Relaxed point defects in Ga2SeTe (P63mc)

Each is one defect in a periodic cell, named by the atoms that it adds and removes. Nearby atoms may have rearranged, and its site needn't be the most stable one. Unless it was free, the lattice is the bulk crystal's, which may come from another functional.

Se in place of one Ga atom (Ga27Se15Te14, charge -3), relaxed in r2SCAN+rVV10:
56
Lattice="7.8379 6.7879 0 -1.9595 10.1818 0 0 0 16.524" pbc="T T T"
Se 0.081 4.934 1.269
Se 5.437 7.715 1.283
Se 0.324 11.248 1.515
Se 3.954 4.435 1.878
Se 1.895 7.908 1.887
Se 5.851 14.823 1.874
Se 4.143 11.222 1.965
Ga 1.85 5.562 2.734
Ga 5.89 5.85 2.692
Ga -0.073 9.219 2.727
Ga 3.969 8.885 2.766
Ga 1.997 12.315 2.815
Ga 6.395 11.398 3.081
Se -0.446 2.415 3.632
Ga 1.816 5.587 5.209
Ga 5.843 5.875 5.15
Ga 4.034 8.964 5.219
Ga -0.025 9.222 5.163
Ga 1.939 12.411 5.236
Ga 6.033 12.451 5.241
Ga -0.111 2.39 5.911
Te 5.851 14.771 6.438
Te 3.93 4.558 6.455
Te 1.917 7.947 6.456
Te 3.977 11.304 6.502
Te 0.07 11.329 6.778
Te 0.026 4.728 6.988
Te 5.743 7.847 6.956
Se -0.007 9.056 10.13
Se 1.937 12.452 10.119
Se 5.868 12.455 10.146
Se -0.007 2.269 10.185
Se 1.965 5.67 10.168
Se 5.884 5.657 10.154
Se 3.91 9.064 10.155
Ga 3.937 4.52 11.243
Ga 1.961 7.938 11.246
Ga 3.903 11.337 11.229
Ga 5.893 14.71 11.249
Ga 0.005 4.545 11.271
Ga 5.876 7.917 11.275
Ga 0.013 11.304 11.264
Ga 3.909 11.339 13.646
Ga 0.008 4.532 13.712
Ga 3.943 4.521 13.66
Ga 1.953 7.945 13.671
Ga 5.877 7.924 13.714
Ga 0.005 11.303 13.705
Ga 5.893 14.708 13.671
Te -0.002 2.265 15.037
Te 5.884 5.638 15.002
Te 1.991 5.679 14.984
Te -0.012 9.039 15.033
Te 3.89 9.094 14.99
Te 1.96 12.461 15.005
Te 5.846 12.452 15.002

Se in place of one Ga atom (Ga27Se15Te14, charge -2, atomic moments summing to 0.6 μB), relaxed in r2SCAN+rVV10:
56
Lattice="7.8379 6.7879 0 -1.9595 10.1818 0 0 0 16.524" pbc="T T T"
Se 0.112 4.992 1.316
Se 5.631 7.799 1.606
Se 0.304 11.23 1.581
Se 3.961 4.457 1.846
Se 1.952 7.907 1.844
Se 4.102 11.232 1.892
Se 5.871 14.76 1.862
Ga -0.041 9.156 2.738
Ga 1.903 5.607 2.776
Ga 5.909 5.699 2.792
Ga 2.006 12.33 2.815
Ga 3.904 8.956 2.851
Ga 6.262 11.66 3.02
Se -0.444 2.566 3.407
Ga 1.882 5.6 5.242
Ga 5.855 5.743 5.229
Ga -0.015 9.121 5.175
Ga 1.961 12.414 5.24
Ga 3.955 9.002 5.289
Ga 5.982 12.426 5.303
Ga -0.118 2.306 5.715
Te 3.925 4.513 6.539
Te 1.919 7.916 6.543
Te 5.88 14.732 6.525
Te 3.95 11.304 6.584
Te 0.043 11.3 6.676
Te 0.036 4.618 6.885
Te 5.765 7.839 6.855
Se 5.873 5.665 10.134
Se -0.019 9.062 10.133
Se 3.904 9.067 10.14
Se 1.935 12.453 10.122
Se 5.859 12.461 10.145
Se -0.012 2.272 10.157
Se 1.951 5.677 10.156
Ga 3.927 4.53 11.226
Ga 1.955 7.944 11.239
Ga 5.872 7.924 11.247
Ga 3.901 11.332 11.231
Ga 5.876 14.719 11.245
Ga -0.005 4.541 11.251
Ga 0.002 11.315 11.252
Ga 3.939 4.527 13.645
Ga -0.003 4.536 13.688
Ga 1.955 7.947 13.665
Ga 5.879 7.929 13.682
Ga 0.002 11.31 13.691
Ga 3.914 11.338 13.656
Ga 5.892 14.715 13.674
Te -0.01 2.273 15.016
Te 1.982 5.676 14.96
Te 5.874 5.656 14.992
Te -0.009 9.049 15.02
Te 3.9 9.081 14.987
Te 1.956 12.465 14.993
Te 5.851 12.458 14.999

One interstitial Ga atom (Ga65Se32Te32, charge +3), relaxed in r2SCAN+rVV10:
129
Lattice="15.6759 0 0 7.8379 13.5757 0 0 0 16.524" pbc="T T T"
Ga 0.017 0.004 0.209
Se 5.895 1.138 1.845
Se 9.795 1.137 1.846
Se 11.76 4.536 1.85
Se 5.884 7.911 1.844
Se 9.812 7.916 1.839
Se 15.686 11.325 1.847
Se 1.964 1.135 1.939
Se 13.722 1.131 1.938
Se 3.935 4.536 1.851
Se 7.849 4.531 1.85
Se 15.686 4.528 1.859
Se 13.72 7.921 1.851
Se 17.652 7.92 1.852
Se 7.841 11.299 1.946
Se 11.761 11.321 1.854
Se 19.605 11.315 1.854
Ga 7.847 2.271 2.942
Ga 5.897 5.657 2.945
Ga 9.804 5.663 2.942
Ga 11.769 9.05 2.948
Ga 15.689 9.057 2.93
Ga 13.732 12.447 2.947
Ga 17.644 12.446 2.95
Ga 4.001 2.304 2.967
Ga 11.692 2.303 2.963
Ga 15.681 2.315 3.021
Ga 13.727 5.664 2.95
Ga 17.651 5.663 2.952
Ga 7.848 8.961 2.971
Ga 19.608 9.047 2.951
Ga 9.847 12.416 3.021
Ga 21.519 12.416 3.021
Ga 3.932 2.269 5.402
Ga 7.848 2.267 5.377
Ga 11.762 2.271 5.4
Ga 15.685 2.279 5.443
Ga 5.892 5.66 5.382
Ga 9.809 5.668 5.379
Ga 13.731 5.665 5.384
Ga 17.646 5.662 5.386
Ga 7.849 9.035 5.404
Ga 11.766 9.065 5.383
Ga 15.685 9.059 5.365
Ga 19.607 9.056 5.386
Ga 9.813 12.442 5.443
Ga 17.647 12.448 5.384
Ga 21.557 12.441 5.442
Ga 13.723 12.451 5.381
Te 1.977 1.138 6.724
Te 5.894 1.132 6.699
Te 9.802 1.132 6.698
Te 13.715 1.139 6.721
Te 3.931 4.535 6.699
Te 7.853 4.526 6.689
Te 11.768 4.537 6.694
Te 15.687 4.547 6.721
Te 5.879 7.914 6.707
Te 9.822 7.921 6.707
Te 13.728 7.929 6.687
Te 17.64 7.926 6.688
Te 7.847 11.297 6.721
Te 11.781 11.312 6.723
Te 15.683 11.314 6.688
Te 19.59 11.307 6.722
Se 3.915 2.261 10.046
Se 13.691 5.657 10.041
Se 17.636 5.661 10.043
Se 7.828 2.254 10.066
Se 11.741 2.258 10.054
Se 15.665 2.273 10.059
Se 5.868 5.647 10.066
Se 9.787 5.645 10.068
Se 7.827 9.036 10.054
Se 11.748 9.037 10.055
Se 15.665 9.046 10.068
Se 19.585 9.039 10.052
Se 9.796 12.436 10.062
Se 13.712 12.442 10.054
Se 17.617 12.445 10.051
Se 21.542 12.44 10.058
Ga 1.957 1.137 11.12
Ga 5.865 1.126 11.144
Ga 9.786 1.125 11.15
Ga 13.7 1.134 11.13
Ga 3.904 4.518 11.143
Ga 11.747 4.514 11.148
Ga 15.662 4.549 11.114
Ga 5.866 7.908 11.144
Ga 9.787 7.907 11.142
Ga 13.706 7.906 11.145
Ga 17.625 7.912 11.144
Ga 7.827 11.295 11.122
Ga 11.76 11.297 11.121
Ga 15.666 11.309 11.146
Ga 19.574 11.304 11.116
Ga 7.825 4.513 11.152
Ga 1.982 1.155 13.544
Ga 15.66 4.632 13.543
Ga 7.824 11.267 13.548
Ga 19.507 11.269 13.548
Ga 5.869 1.126 13.58
Ga 9.778 1.127 13.585
Ga 13.67 1.151 13.555
Ga 3.902 4.526 13.579
Ga 7.821 4.513 13.587
Ga 11.742 4.521 13.583
Ga 5.863 7.908 13.58
Ga 9.785 7.907 13.578
Ga 13.703 7.907 13.582
Ga 17.622 7.916 13.581
Ga 11.838 11.257 13.554
Ga 15.669 11.308 13.581
Te 15.667 2.314 14.81
Te 9.823 12.422 14.803
Te 21.517 12.424 14.828
Te 3.915 2.262 14.906
Te 7.824 2.254 14.909
Te 11.738 2.26 14.915
Te 5.865 5.646 14.901
Te 9.78 5.646 14.901
Te 13.695 5.654 14.92
Te 17.628 5.66 14.913
Te 7.827 9.035 14.906
Te 11.743 9.033 14.91
Te 15.663 9.044 14.897
Te 19.585 9.042 14.906
Te 13.717 12.441 14.911
Te 17.622 12.442 14.913

One interstitial Ga atom (Ga65Se32Te32, charge +2, atomic moments summing to 0.7 μB), relaxed in r2SCAN+rVV10:
129
Lattice="15.6759 0 0 7.8379 13.5757 0 0 0 16.524" pbc="T T T"
Ga 0.013 0.012 0.215
Se 5.892 1.134 1.85
Se 9.792 1.133 1.848
Se 11.758 4.535 1.85
Se 5.881 7.909 1.848
Se 9.809 7.913 1.846
Se 15.683 11.321 1.85
Se 1.969 1.137 1.933
Se 13.709 1.136 1.937
Se 3.932 4.533 1.85
Se 7.844 4.527 1.85
Se 15.683 4.527 1.855
Se 13.718 7.918 1.851
Se 17.649 7.917 1.851
Se 7.839 11.296 1.935
Se 11.76 11.315 1.852
Se 19.602 11.313 1.853
Ga 7.845 2.27 2.947
Ga 5.894 5.653 2.949
Ga 9.8 5.657 2.946
Ga 15.686 9.052 2.935
Ga 4 2.305 2.972
Ga 11.685 2.306 2.971
Ga 15.678 2.313 3.01
Ga 13.724 5.662 2.953
Ga 17.648 5.661 2.953
Ga 7.844 8.962 2.973
Ga 11.768 9.048 2.952
Ga 19.603 9.046 2.954
Ga 9.844 12.417 3.009
Ga 13.729 12.443 2.951
Ga 17.641 12.443 2.953
Ga 21.519 12.418 3.011
Ga 3.931 2.269 5.403
Ga 7.844 2.265 5.378
Ga 11.752 2.272 5.403
Ga 15.683 2.278 5.429
Ga 5.89 5.654 5.381
Ga 9.808 5.661 5.378
Ga 13.725 5.659 5.384
Ga 17.645 5.66 5.384
Ga 7.844 9.035 5.404
Ga 11.762 9.056 5.384
Ga 15.684 9.053 5.365
Ga 19.606 9.052 5.385
Ga 9.812 12.439 5.428
Ga 13.723 12.448 5.382
Ga 17.646 12.446 5.385
Ga 21.553 12.439 5.43
Te 1.972 1.135 6.718
Te 5.892 1.129 6.704
Te 9.794 1.128 6.704
Te 13.714 1.139 6.713
Te 3.928 4.535 6.704
Te 7.852 4.524 6.693
Te 11.765 4.537 6.705
Te 15.685 4.546 6.717
Te 5.877 7.91 6.708
Te 9.813 7.915 6.707
Te 13.726 7.923 6.689
Te 17.64 7.924 6.692
Te 7.846 11.3 6.716
Te 11.78 11.308 6.718
Te 15.683 11.31 6.689
Te 19.59 11.304 6.721
Se 3.923 2.269 10.065
Se 7.827 2.258 10.085
Se 11.736 2.265 10.066
Se 15.67 2.271 10.065
Se 5.867 5.65 10.086
Se 9.786 5.65 10.09
Se 13.689 5.659 10.06
Se 17.641 5.664 10.061
Se 7.827 9.031 10.067
Se 11.745 9.031 10.065
Se 15.663 9.047 10.082
Se 19.586 9.035 10.062
Se 9.799 12.438 10.068
Se 13.72 12.45 10.065
Se 21.545 12.439 10.063
Se 17.616 12.45 10.064
Ga 1.963 1.137 11.131
Ga 13.698 1.137 11.129
Ga 15.664 4.545 11.121
Ga 7.832 11.295 11.13
Ga 11.764 11.298 11.123
Ga 19.575 11.305 11.12
Ga 5.867 1.13 11.172
Ga 9.785 1.129 11.172
Ga 3.905 4.522 11.173
Ga 7.823 4.517 11.178
Ga 11.744 4.519 11.174
Ga 5.864 7.912 11.169
Ga 9.784 7.911 11.172
Ga 13.702 7.911 11.166
Ga 17.625 7.917 11.164
Ga 15.666 11.311 11.166
Ga 15.668 4.631 13.546
Ga 19.511 11.268 13.548
Ga 1.984 1.149 13.555
Ga 5.872 1.131 13.605
Ga 9.783 1.13 13.604
Ga 13.677 1.149 13.552
Ga 3.908 4.525 13.605
Ga 7.826 4.519 13.608
Ga 11.746 4.522 13.606
Ga 5.865 7.912 13.601
Ga 9.788 7.912 13.604
Ga 13.705 7.914 13.6
Ga 17.624 7.923 13.596
Ga 7.832 11.271 13.554
Ga 11.84 11.262 13.551
Ga 15.672 11.311 13.597
Te 15.668 2.316 14.822
Te 9.831 12.419 14.825
Te 21.516 12.424 14.835
Te 3.91 2.26 14.93
Te 7.829 2.259 14.931
Te 11.747 2.258 14.928
Te 5.869 5.653 14.927
Te 9.786 5.651 14.926
Te 13.702 5.658 14.931
Te 17.63 5.666 14.928
Te 7.826 9.043 14.926
Te 11.748 9.042 14.928
Te 19.584 9.047 14.923
Te 15.664 9.05 14.918
Te 13.719 12.443 14.926
Te 17.626 12.443 14.925
